Relaxed structures from a DFT study of these cases:
- the reaction Ga* + Cl* + CH4(g) → Ga(CH3)* + HCl(g) at a top Ga atom (originally bonded to 3 N and 2 Cl) on GaN(0001), with three Cl for every four top Ga atoms
- a top Ga atom (originally bonded to 3 N and 2 Cl) carrying 1 CH3 (the surface has 1 Cl fewer) on GaN(0001), with three Cl for every four top Ga atoms

They can include metastable forms and reference structures, such as a clean host or a free molecule. Learned potentials proposed many of the starting structures, and made any amorphous part.

A slab (Cl9Ga48H9N48), relaxed in r2SCAN+rVV10 with the first 57 atoms held:
114
Lattice="11.0056 0 0 -5.5028 9.5311 0 0 0 32.5" pbc="T T F"
H 1.829 0.009 6
H -0.906 1.589 6
H 1.829 3.167 6
H 7.332 3.187 6
H 4.597 4.766 6
H 7.332 6.345 6
H 1.829 6.364 6
H -0.906 7.943 6
H 1.829 9.522 6
N 7.339 0.003 7.02
N 4.586 1.589 6.954
N 10.085 1.589 7.02
N 1.836 3.18 7.02
N 7.339 3.174 7.02
N -0.917 4.766 6.954
N 4.582 4.766 7.02
N -3.667 6.357 7.02
N 1.836 6.351 7.02
N -0.921 7.943 7.02
N 4.586 7.943 6.954
N -3.667 9.528 7.02
Ga 3.708 0.068 7.603
Ga 0.917 1.589 7.639
Ga 6.341 1.589 7.603
Ga 3.708 3.109 7.603
Ga -1.795 3.245 7.603
Ga 0.838 4.766 7.603
Ga 6.42 4.766 7.639
Ga -1.795 6.286 7.603
Ga 3.708 6.422 7.603
Ga 0.917 7.943 7.639
Ga 6.341 7.943 7.603
Ga 3.708 9.463 7.603
N 3.668 0 9.56
N 9.171 0 9.56
N 0.917 1.589 9.56
N 6.42 1.589 9.56
N -1.834 3.177 9.56
N 3.668 3.177 9.56
N 0.917 4.766 9.56
N 6.42 4.766 9.56
N -1.834 6.354 9.56
N 3.668 6.354 9.56
N -4.586 7.943 9.56
N 0.917 7.943 9.56
Ga 1.834 0 10.198
Ga 7.337 0 10.198
Ga -0.917 1.589 10.198
Ga 4.586 1.589 10.198
Ga 1.834 3.177 10.198
Ga 7.337 3.177 10.198
Ga -0.917 4.766 10.198
Ga 4.586 4.766 10.198
Ga -3.669 6.354 10.198
Ga 1.834 6.354 10.198
Ga -0.917 7.943 10.198
Ga 4.586 7.943 10.198
N 1.844 0.002 12.145
N 7.311 0.017 12.129
N 4.576 1.578 12.144
N 10.085 1.579 12.144
N 1.828 3.184 12.144
N 7.363 3.199 12.147
N 4.591 4.732 12.147
N -0.904 4.762 12.144
N 1.862 6.368 12.129
N 7.305 6.366 12.148
N -0.919 7.912 12.129
N 4.582 7.956 12.144
Ga 9.137 0 12.78
Ga 0.917 1.589 12.779
Ga 6.411 1.626 12.774
Ga -1.804 3.178 12.817
Ga 3.654 3.15 12.818
Ga 0.935 4.796 12.78
Ga 6.42 4.766 12.817
Ga -1.862 6.327 12.774
Ga 3.706 6.343 12.774
Ga 0.917 7.943 12.754
Ga 6.404 7.968 12.818
Ga -1.817 9.501 12.78
N 9.064 0.013 14.726
N 0.917 1.589 14.706
N 6.394 1.676 14.703
N 0.982 4.853 14.726
N -1.896 6.287 14.704
N 3.757 6.334 14.703
N 0.917 7.943 14.682
N -1.791 9.431 14.726
N 3.629 3.105 14.787
N -1.752 3.179 14.787
N 6.42 4.766 14.767
N 6.377 8.013 14.788
Ga 7.223 0.041 15.336
Ga 1.927 6.432 15.336
Ga -0.896 7.823 15.337
Ga 1.87 0.043 15.391
Ga 4.57 1.501 15.443
Ga 10.108 1.536 15.391
Ga 1.779 3.186 15.392
Ga 7.384 3.206 15.407
Ga 4.587 4.71 15.407
Ga -0.833 4.794 15.442
Ga 7.288 6.38 15.408
Ga 4.518 8 15.443
Cl 10.456 0.31 17.293
Cl 5.996 0.354 17.257
Cl 2.759 0.962 17.292
Cl 0.536 3.502 17.291
Cl -0.551 6.614 17.26
Cl 2.806 7.342 17.258
Cl 7.834 3.244 17.531
Cl 4.392 4.304 17.532
Cl 7.032 6.753 17.532

A slab (CCl8Ga48H12N48), relaxed in r2SCAN+rVV10 with the first 57 atoms held:
117
Lattice="11.0056 0 0 -5.5028 9.5311 0 0 0 32.5" pbc="T T F"
H 1.829 0.009 6
H -0.906 1.589 6
H 1.829 3.167 6
H 7.332 3.187 6
H 4.597 4.766 6
H 7.332 6.345 6
H 1.829 6.364 6
H -0.906 7.943 6
H 1.829 9.522 6
N 7.339 0.003 7.02
N 4.586 1.589 6.954
N 10.085 1.589 7.02
N 1.836 3.18 7.02
N 7.339 3.174 7.02
N -0.917 4.766 6.954
N 4.582 4.766 7.02
N -3.667 6.357 7.02
N 1.836 6.351 7.02
N -0.921 7.943 7.02
N 4.586 7.943 6.954
N -3.667 9.528 7.02
Ga 3.708 0.068 7.603
Ga 0.917 1.589 7.639
Ga 6.341 1.589 7.603
Ga 3.708 3.109 7.603
Ga -1.795 3.245 7.603
Ga 0.838 4.766 7.603
Ga 6.42 4.766 7.639
Ga -1.795 6.286 7.603
Ga 3.708 6.422 7.603
Ga 0.917 7.943 7.639
Ga 6.341 7.943 7.603
Ga 3.708 9.463 7.603
N 3.668 0 9.56
N 9.171 0 9.56
N 0.917 1.589 9.56
N 6.42 1.589 9.56
N -1.834 3.177 9.56
N 3.668 3.177 9.56
N 0.917 4.766 9.56
N 6.42 4.766 9.56
N -1.834 6.354 9.56
N 3.668 6.354 9.56
N -4.586 7.943 9.56
N 0.917 7.943 9.56
Ga 1.834 0 10.198
Ga 7.337 0 10.198
Ga -0.917 1.589 10.198
Ga 4.586 1.589 10.198
Ga 1.834 3.177 10.198
Ga 7.337 3.177 10.198
Ga -0.917 4.766 10.198
Ga 4.586 4.766 10.198
Ga -3.669 6.354 10.198
Ga 1.834 6.354 10.198
Ga -0.917 7.943 10.198
Ga 4.586 7.943 10.198
N 1.839 0.038 12.147
N 7.347 0.005 12.146
N 4.614 1.568 12.145
N 10.087 1.58 12.143
N 1.825 3.184 12.141
N 7.328 3.183 12.148
N 4.564 4.745 12.128
N -0.908 4.767 12.148
N 7.334 6.34 12.141
N 1.829 6.387 12.128
N 4.614 7.93 12.129
N -0.947 7.931 12.15
Ga 3.67 6.352 12.745
Ga 3.672 0.01 12.825
Ga 0.904 1.615 12.819
Ga 6.437 1.588 12.839
Ga 3.664 3.132 12.78
Ga 9.171 3.176 12.772
Ga 0.935 4.795 12.775
Ga 6.386 4.765 12.779
Ga -1.85 6.33 12.819
Ga -4.548 7.957 12.766
Ga 0.888 7.968 12.774
Ga 3.687 9.502 12.772
N 3.647 3.084 14.699
N -1.829 3.176 14.702
N 6.317 4.756 14.723
N 0.961 4.865 14.722
N 3.669 6.351 14.677
N -4.501 7.967 14.693
N 0.856 8.005 14.704
N 3.74 9.443 14.719
N 3.669 0.009 14.769
N 6.495 1.585 14.813
N 0.878 1.662 14.789
N -1.88 6.283 14.798
Ga 4.472 4.716 15.321
Ga 1.857 6.469 15.332
Ga 4.679 7.86 15.327
Ga 1.84 0.055 15.395
Ga 10.035 1.579 15.393
Ga 7.36 3.228 15.375
Ga 1.83 3.264 15.414
Ga -0.878 4.72 15.389
Ga 7.261 6.305 15.427
Ga -0.972 7.926 15.395
Ga 1.924 9.502 15.402
Ga 4.617 1.563 15.555
Cl 5.585 6.927 17.242
Cl 8.813 1.239 17.304
Cl -0.008 3.838 17.302
Cl 3.269 4.394 17.266
Cl 7.67 4.383 17.315
Cl 2.215 7.658 17.261
Cl 1.576 0.43 17.529
C 4.959 1.547 17.482
Cl -1.217 7.598 17.535
H 5.552 0.663 17.733
H 5.533 2.429 17.774
H 4.048 1.513 18.074

A slab (CCl8Ga48H12N48), relaxed in r2SCAN+rVV10 with the first 57 atoms held:
117
Lattice="11.0056 0 0 -5.5028 9.5311 0 0 0 32.5" pbc="T T F"
H 1.829 0.009 6
H -0.906 1.589 6
H 1.829 3.167 6
H 7.332 3.187 6
H 4.597 4.766 6
H 7.332 6.345 6
H 1.829 6.364 6
H -0.906 7.943 6
H 1.829 9.522 6
N 7.339 0.003 7.02
N 4.586 1.589 6.954
N 10.085 1.589 7.02
N 1.836 3.18 7.02
N 7.339 3.174 7.02
N -0.917 4.766 6.954
N 4.582 4.766 7.02
N -3.667 6.357 7.02
N 1.836 6.351 7.02
N -0.921 7.943 7.02
N 4.586 7.943 6.954
N -3.667 9.528 7.02
Ga 3.708 0.068 7.603
Ga 0.917 1.589 7.639
Ga 6.341 1.589 7.603
Ga 3.708 3.109 7.603
Ga -1.795 3.245 7.603
Ga 0.838 4.766 7.603
Ga 6.42 4.766 7.639
Ga -1.795 6.286 7.603
Ga 3.708 6.422 7.603
Ga 0.917 7.943 7.639
Ga 6.341 7.943 7.603
Ga 3.708 9.463 7.603
N 3.668 0 9.56
N 9.171 0 9.56
N 0.917 1.589 9.56
N 6.42 1.589 9.56
N -1.834 3.177 9.56
N 3.668 3.177 9.56
N 0.917 4.766 9.56
N 6.42 4.766 9.56
N -1.834 6.354 9.56
N 3.668 6.354 9.56
N -4.586 7.943 9.56
N 0.917 7.943 9.56
Ga 1.834 0 10.198
Ga 7.337 0 10.198
Ga -0.917 1.589 10.198
Ga 4.586 1.589 10.198
Ga 1.834 3.177 10.198
Ga 7.337 3.177 10.198
Ga -0.917 4.766 10.198
Ga 4.586 4.766 10.198
Ga -3.669 6.354 10.198
Ga 1.834 6.354 10.198
Ga -0.917 7.943 10.198
Ga 4.586 7.943 10.198
N 1.838 0.043 12.143
N 4.62 1.565 12.14
N 10.088 1.587 12.148
N 1.833 3.185 12.143
N 4.573 4.751 12.127
N 7.33 6.345 12.142
N 1.83 6.375 12.127
N -0.952 7.929 12.145
N 4.604 7.933 12.128
N 1.841 9.529 12.146
N 7.332 3.177 12.152
N -0.914 4.766 12.152
Ga 3.669 6.352 12.749
Ga 3.672 0.011 12.82
Ga 0.906 1.619 12.823
Ga 6.44 1.582 12.843
Ga 3.682 3.135 12.765
Ga 9.169 3.177 12.802
Ga 0.927 4.788 12.778
Ga 6.396 4.76 12.781
Ga -1.853 6.332 12.82
Ga -4.559 7.968 12.752
Ga 0.883 7.954 12.76
Ga 3.685 9.511 12.774
N 3.697 3.091 14.681
N -1.832 3.179 14.737
N 0.949 4.841 14.726
N 6.342 4.756 14.725
N 3.668 6.35 14.688
N -4.529 8 14.676
N 0.84 7.963 14.683
N 3.728 9.461 14.72
N 3.668 0.013 14.756
N 6.499 1.558 14.82
N 0.894 1.679 14.8
N -1.899 6.296 14.803
Ga 4.498 4.723 15.323
Ga 1.847 6.444 15.336
Ga 4.66 7.879 15.333
Ga 1.846 0.064 15.4
Ga 10.051 1.584 15.427
Ga 7.351 3.204 15.418
Ga 1.886 3.266 15.352
Ga -0.894 4.738 15.425
Ga 7.238 6.347 15.36
Ga -0.982 7.931 15.398
Ga 1.902 9.455 15.351
Ga 4.626 1.55 15.563
Cl 3.085 4.374 17.214
Cl 5.652 6.814 17.2
Cl 2.269 7.803 17.209
Cl 9.242 1.231 17.439
Cl 1.595 0.364 17.534
C 4.893 1.532 17.499
Cl 7.372 3.993 17.466
Cl -0.254 4.301 17.468
Cl -1.183 7.703 17.541
H 5.692 0.823 17.737
H 5.204 2.51 17.86
H 4.001 1.218 18.032

A slab (CCl8Ga48H12N48), relaxed in r2SCAN+rVV10 with the first 57 atoms held:
117
Lattice="11.0056 0 0 -5.5028 9.5311 0 0 0 32.5" pbc="T T F"
H 1.829 0.009 6
H -0.906 1.589 6
H 1.829 3.167 6
H 7.332 3.187 6
H 4.597 4.766 6
H 7.332 6.345 6
H 1.829 6.364 6
H -0.906 7.943 6
H 1.829 9.522 6
N 7.339 0.003 7.02
N 4.586 1.589 6.954
N 10.085 1.589 7.02
N 1.836 3.18 7.02
N 7.339 3.174 7.02
N -0.917 4.766 6.954
N 4.582 4.766 7.02
N -3.667 6.357 7.02
N 1.836 6.351 7.02
N -0.921 7.943 7.02
N 4.586 7.943 6.954
N -3.667 9.528 7.02
Ga 3.708 0.068 7.603
Ga 0.917 1.589 7.639
Ga 6.341 1.589 7.603
Ga 3.708 3.109 7.603
Ga -1.795 3.245 7.603
Ga 0.838 4.766 7.603
Ga 6.42 4.766 7.639
Ga -1.795 6.286 7.603
Ga 3.708 6.422 7.603
Ga 0.917 7.943 7.639
Ga 6.341 7.943 7.603
Ga 3.708 9.463 7.603
N 3.668 0 9.56
N 9.171 0 9.56
N 0.917 1.589 9.56
N 6.42 1.589 9.56
N -1.834 3.177 9.56
N 3.668 3.177 9.56
N 0.917 4.766 9.56
N 6.42 4.766 9.56
N -1.834 6.354 9.56
N 3.668 6.354 9.56
N -4.586 7.943 9.56
N 0.917 7.943 9.56
Ga 1.834 0 10.198
Ga 7.337 0 10.198
Ga -0.917 1.589 10.198
Ga 4.586 1.589 10.198
Ga 1.834 3.177 10.198
Ga 7.337 3.177 10.198
Ga -0.917 4.766 10.198
Ga 4.586 4.766 10.198
Ga -3.669 6.354 10.198
Ga 1.834 6.354 10.198
Ga -0.917 7.943 10.198
Ga 4.586 7.943 10.198
N 1.838 0.043 12.143
N 4.62 1.565 12.14
N 10.088 1.587 12.149
N 1.833 3.185 12.144
N 4.573 4.752 12.127
N 7.33 6.345 12.143
N 1.83 6.375 12.127
N -0.952 7.929 12.145
N 4.604 7.933 12.128
N 1.841 9.529 12.146
N 7.332 3.177 12.153
N -0.915 4.766 12.152
Ga 3.669 6.352 12.749
Ga 3.672 0.011 12.82
Ga 0.906 1.619 12.823
Ga 6.439 1.581 12.843
Ga 3.683 3.135 12.764
Ga 9.169 3.178 12.803
Ga 0.926 4.788 12.778
Ga 6.396 4.76 12.781
Ga -1.854 6.333 12.821
Ga -4.559 7.968 12.752
Ga 0.883 7.953 12.759
Ga 3.685 9.511 12.774
N 3.698 3.091 14.679
N -1.832 3.18 14.739
N 0.948 4.84 14.727
N 6.342 4.755 14.725
N 3.667 6.351 14.687
N -4.53 8 14.675
N 0.84 7.961 14.682
N 3.728 9.462 14.721
N 3.668 0.013 14.756
N 6.499 1.556 14.822
N 0.895 1.679 14.802
N -1.901 6.297 14.806
Ga 1.888 3.266 15.345
Ga 4.497 4.724 15.322
Ga 1.847 6.443 15.336
Ga 4.659 7.878 15.333
Ga 1.847 0.064 15.4
Ga 10.052 1.585 15.427
Ga 7.352 3.203 15.42
Ga -0.896 4.74 15.428
Ga 7.236 6.347 15.358
Ga -0.981 7.932 15.398
Ga 1.901 9.453 15.351
Ga 4.627 1.551 15.562
Cl 3.082 4.38 17.21
Cl 5.648 6.812 17.199
Cl 2.274 7.808 17.207
Cl 9.24 1.239 17.439
Cl 1.594 0.349 17.535
C 4.883 1.549 17.5
Cl 7.367 3.996 17.466
Cl -0.262 4.322 17.475
Cl -1.164 7.719 17.544
H 5.674 0.836 17.75
H 5.201 2.528 17.85
H 3.985 1.25 18.032

A slab (CCl8Ga48H12N48), relaxed in r2SCAN+rVV10 with the first 57 atoms held:
117
Lattice="11.0056 0 0 -5.5028 9.5311 0 0 0 32.5" pbc="T T F"
H 1.829 0.009 6
H -0.906 1.589 6
H 1.829 3.167 6
H 7.332 3.187 6
H 4.597 4.766 6
H 7.332 6.345 6
H 1.829 6.364 6
H -0.906 7.943 6
H 1.829 9.522 6
N 7.339 0.003 7.02
N 4.586 1.589 6.954
N 10.085 1.589 7.02
N 1.836 3.18 7.02
N 7.339 3.174 7.02
N -0.917 4.766 6.954
N 4.582 4.766 7.02
N -3.667 6.357 7.02
N 1.836 6.351 7.02
N -0.921 7.943 7.02
N 4.586 7.943 6.954
N -3.667 9.528 7.02
Ga 3.708 0.068 7.603
Ga 0.917 1.589 7.639
Ga 6.341 1.589 7.603
Ga 3.708 3.109 7.603
Ga -1.795 3.245 7.603
Ga 0.838 4.766 7.603
Ga 6.42 4.766 7.639
Ga -1.795 6.286 7.603
Ga 3.708 6.422 7.603
Ga 0.917 7.943 7.639
Ga 6.341 7.943 7.603
Ga 3.708 9.463 7.603
N 3.668 0 9.56
N 9.171 0 9.56
N 0.917 1.589 9.56
N 6.42 1.589 9.56
N -1.834 3.177 9.56
N 3.668 3.177 9.56
N 0.917 4.766 9.56
N 6.42 4.766 9.56
N -1.834 6.354 9.56
N 3.668 6.354 9.56
N -4.586 7.943 9.56
N 0.917 7.943 9.56
Ga 1.834 0 10.198
Ga 7.337 0 10.198
Ga -0.917 1.589 10.198
Ga 4.586 1.589 10.198
Ga 1.834 3.177 10.198
Ga 7.337 3.177 10.198
Ga -0.917 4.766 10.198
Ga 4.586 4.766 10.198
Ga -3.669 6.354 10.198
Ga 1.834 6.354 10.198
Ga -0.917 7.943 10.198
Ga 4.586 7.943 10.198
N 1.838 0.043 12.143
N -0.917 1.587 12.148
N 4.62 1.565 12.14
N 1.833 3.185 12.144
N 4.573 4.752 12.127
N 7.33 6.346 12.142
N 1.83 6.374 12.127
N -0.952 7.93 12.145
N 4.603 7.934 12.127
N 1.841 9.528 12.146
N 7.332 3.177 12.152
N -0.915 4.766 12.152
Ga 3.669 6.352 12.75
Ga 3.672 0.011 12.82
Ga 0.906 1.619 12.823
Ga 6.439 1.581 12.842
Ga 3.683 3.135 12.766
Ga 9.169 3.177 12.804
Ga 0.926 4.788 12.779
Ga 6.397 4.76 12.781
Ga -1.853 6.333 12.82
Ga -4.56 7.969 12.751
Ga 0.883 7.952 12.759
Ga 3.685 9.511 12.774
N 3.699 3.092 14.682
N -1.834 3.179 14.74
N 0.948 4.84 14.727
N 6.344 4.755 14.725
N 3.668 6.35 14.688
N -4.532 8.002 14.674
N 0.841 7.96 14.682
N 3.727 9.463 14.72
N 3.669 0.013 14.755
N 6.498 1.556 14.819
N 0.895 1.678 14.8
N -1.9 6.298 14.804
Ga 1.887 3.265 15.346
Ga 4.499 4.725 15.325
Ga 1.848 6.442 15.339
Ga 4.658 7.88 15.334
Ga 1.9 9.453 15.346
Ga 1.847 0.064 15.4
Ga 10.052 1.585 15.428
Ga 7.35 3.201 15.42
Ga -0.896 4.739 15.427
Ga 7.236 6.35 15.354
Ga -0.98 7.932 15.399
Ga 4.627 1.55 15.565
Cl 3.072 4.383 17.211
Cl 5.658 6.803 17.197
Cl 2.28 7.813 17.205
Cl 9.273 1.23 17.448
Cl 1.6 0.353 17.535
C 4.887 1.535 17.501
Cl 7.348 3.958 17.476
Cl -0.273 4.325 17.476
Cl -1.161 7.713 17.543
H 5.735 0.883 17.736
H 5.127 2.527 17.874
H 4.017 1.152 18.024
